Relaxed surfaces of ScMgBO4 (Pnma)

Miller indices refer to the conventional cell with roughly a = 9.4 Å, b = 3.2 Å, c = 9.4 Å. A slab's termination, or an adsorbate's site, needn't be the most stable one. Unless it was free, the lattice is the bulk crystal's, which may come from another functional.

A (210) slab (16 B, 16 Mg, 64 O and 16 Sc atoms), relaxed in r2SCAN+rVV10:
112
Lattice="9.3194 0 0 0 11.441 0 0 0 24.3766" pbc="T T F"
O 0.942 1.77 7.545
O 3.718 7.491 7.545
O 2.276 4.331 7.603
O 2.383 10.051 7.603
O 6.293 1.944 7.765
O 9.188 4.596 7.821
O 7.686 7.665 7.765
O 4.791 10.316 7.821
B 1.15 5.047 7.972
B 3.51 10.767 7.972
Mg 2.719 2.461 8.168
Sc 8.515 2.537 8.156
Mg 1.94 8.181 8.168
Sc 5.464 8.257 8.156
Sc 3.74 5.661 8.282
Sc 0.919 11.382 8.282
Mg 6.331 0.019 8.489
B 5.89 3.035 8.483
Mg 7.648 5.739 8.489
B 8.089 8.756 8.483
O 3.221 0.533 8.617
O 1.438 6.253 8.617
O 8.283 0.559 8.744
O 4.568 3.398 8.733
O 5.696 6.28 8.744
O 0.091 9.119 8.733
O 6.946 3.788 8.998
O 7.033 9.509 8.998
O 2.258 2.586 10.191
O 2.402 8.307 10.191
O 9.175 2.76 10.254
O 3.611 5.652 10.281
O 4.804 8.48 10.254
O 1.048 11.372 10.281
O 6.088 0.142 10.469
O 7.891 5.863 10.469
B 1.11 3.264 10.59
B 3.55 8.984 10.59
Mg 2.913 0.586 10.714
Mg 1.746 6.306 10.714
Sc 8.455 0.686 10.761
Sc 5.524 6.407 10.761
Sc 3.924 3.745 10.887
Sc 0.735 9.466 10.887
Mg 7.588 3.897 11.049
Mg 6.391 9.617 11.049
B 5.833 1.267 11.2
B 8.146 6.987 11.2
O 1.25 4.407 11.306
O 3.409 10.127 11.306
O 4.55 1.688 11.463
O 5.733 4.536 11.497
O 0.11 7.408 11.463
O 8.246 10.257 11.497
O 6.954 1.95 11.635
O 7.025 7.67 11.635
O 2.294 0.746 12.742
O 2.366 6.467 12.742
O 9.21 1.008 12.913
O 3.586 3.88 12.879
O 4.769 6.729 12.913
O 1.074 9.601 12.879
O 8.069 4.01 13.07
O 5.91 9.73 13.07
B 1.174 1.429 13.176
B 3.486 7.15 13.176
Mg 1.731 4.52 13.328
Mg 2.929 10.24 13.328
Sc 5.395 4.671 13.49
Sc 8.584 10.392 13.49
Sc 3.795 2.01 13.616
Sc 0.864 7.73 13.616
Mg 7.573 2.11 13.663
Mg 6.406 7.831 13.663
B 8.21 5.153 13.787
B 5.77 10.873 13.787
O 1.428 2.554 13.907
O 3.232 8.274 13.907
O 5.708 2.765 14.096
O 0.144 5.657 14.122
O 8.271 8.485 14.096
O 4.515 11.377 14.122
O 6.917 0.11 14.186
O 7.062 5.83 14.186
O 2.374 4.628 15.379
O 2.286 10.349 15.379
O 3.623 2.137 15.633
O 4.751 5.018 15.643
O 1.037 7.857 15.633
O 9.228 10.739 15.643
O 7.881 2.163 15.759
O 6.098 7.884 15.759
Mg 1.671 2.677 15.887
B 3.429 5.381 15.894
Mg 2.989 8.398 15.887
B 1.231 11.102 15.894
Sc 5.579 2.755 16.094
Sc 8.4 8.476 16.094
Sc 3.856 0.159 16.221
Mg 7.379 0.235 16.208
Sc 0.804 5.88 16.221
Mg 6.6 5.956 16.208
B 8.17 3.37 16.405
B 5.809 9.09 16.405
O 1.633 0.752 16.611
O 0.131 3.821 16.556
O 3.026 6.472 16.611
O 4.528 9.541 16.556
O 5.601 0.926 16.832
O 7.043 4.086 16.774
O 8.378 6.646 16.832
O 6.936 9.806 16.774

A (110) slab (16 B, 16 Mg, 64 O and 16 Sc atoms), relaxed in r2SCAN+rVV10:
112
Lattice="9.3194 0 0 0 9.9932 0 0 0 26.9904" pbc="T T F"
O 0.983 4.458 7.45
O 6.325 4.399 7.484
Sc 8.409 5.083 7.87
Mg 2.816 5.014 8.015
B 5.878 5.621 7.969
O 2.359 1.269 8.207
O 4.559 5.929 8.214
O 6.92 6.48 8.284
O 4.778 1.594 8.383
B 3.489 2.021 8.453
Sc 0.953 2.757 8.656
Mg 6.319 2.847 8.796
O 3.182 3.319 8.882
O 8.304 3.445 8.912
O 3.71 8.853 8.915
O 7.719 9.151 8.96
Mg 1.926 9.641 9.335
Sc 5.484 9.746 9.251
B 8.102 0.362 9.448
O 0.102 0.792 9.612
O 2.253 5.865 9.733
O 9.171 6.062 9.687
O 7.027 1.182 9.8
B 1.106 6.637 9.893
Sc 3.961 7.199 9.928
Mg 7.573 7.396 10.016
O 1.247 7.944 10.245
O 5.739 8.075 10.377
O 1.056 3.315 10.558
O 6.079 3.537 10.641
Mg 2.915 4.031 10.87
Sc 8.467 4.176 10.86
B 5.824 4.816 11.053
O 2.399 0.337 11.208
O 4.541 5.273 11.222
O 4.802 0.544 11.253
O 6.942 5.594 11.281
B 3.544 1.085 11.467
Sc 0.745 1.621 11.656
Mg 6.404 1.794 11.731
O 3.381 2.352 11.929
O 3.611 7.796 11.911
O 8.25 2.533 11.973
O 7.907 8.013 12.035
Mg 1.766 8.532 12.223
Sc 5.493 8.665 12.274
B 8.152 9.266 12.509
O 2.274 4.744 12.734
O 0.114 9.757 12.685
O 7.042 0.052 12.815
O 9.198 5.049 12.757
B 1.154 5.54 12.937
Sc 3.812 6.182 13.08
Mg 7.56 6.312 13.156
O 1.403 6.83 13.318
O 1.036 2.258 13.54
O 5.695 7.039 13.451
O 6.063 2.467 13.673
Mg 2.901 2.985 13.834
Sc 8.471 3.115 13.911
B 5.813 3.757 14.053
O 4.538 4.248 14.233
O 2.382 9.245 14.175
O 6.933 4.553 14.256
O 4.774 9.533 14.305
B 3.492 0.031 14.482
Sc 0.833 0.632 14.717
Mg 6.426 0.765 14.768
O 3.247 1.284 14.956
O 3.591 6.764 15.017
O 8.271 1.501 15.08
O 8.041 6.945 15.062
Mg 1.744 7.503 15.259
Sc 5.405 7.676 15.335
B 8.204 8.212 15.524
O 2.282 3.703 15.709
O 0.142 8.753 15.737
O 9.201 4.024 15.769
O 7.058 8.96 15.782
B 1.164 4.481 15.937
Sc 3.808 5.121 16.13
Mg 7.574 5.266 16.12
O 1.42 5.76 16.35
O 5.716 5.982 16.432
O 1.079 1.222 16.613
O 5.906 1.353 16.745
Mg 2.913 1.901 16.974
Sc 8.621 2.098 17.062
B 5.766 2.66 17.097
O 2.367 8.115 17.191
O 4.511 3.235 17.304
O 6.912 3.432 17.257
O 4.762 8.505 17.379
B 3.443 8.935 17.543
Sc 0.824 9.544 17.74
Mg 6.585 9.649 17.656
O 3.059 0.146 18.031
O 8.37 0.444 18.075
O 3.645 5.852 18.079
O 7.841 5.978 18.108
Mg 1.659 6.45 18.195
Sc 5.613 6.54 18.335
B 8.149 7.276 18.537
O 0.119 7.703 18.608
O 2.26 2.817 18.706
O 9.219 3.368 18.776
O 7.019 8.028 18.784
B 1.218 3.676 19.022
Mg 7.476 4.283 18.975
Sc 3.749 4.214 19.12
O 5.643 4.839 19.541
O 1.665 4.898 19.506
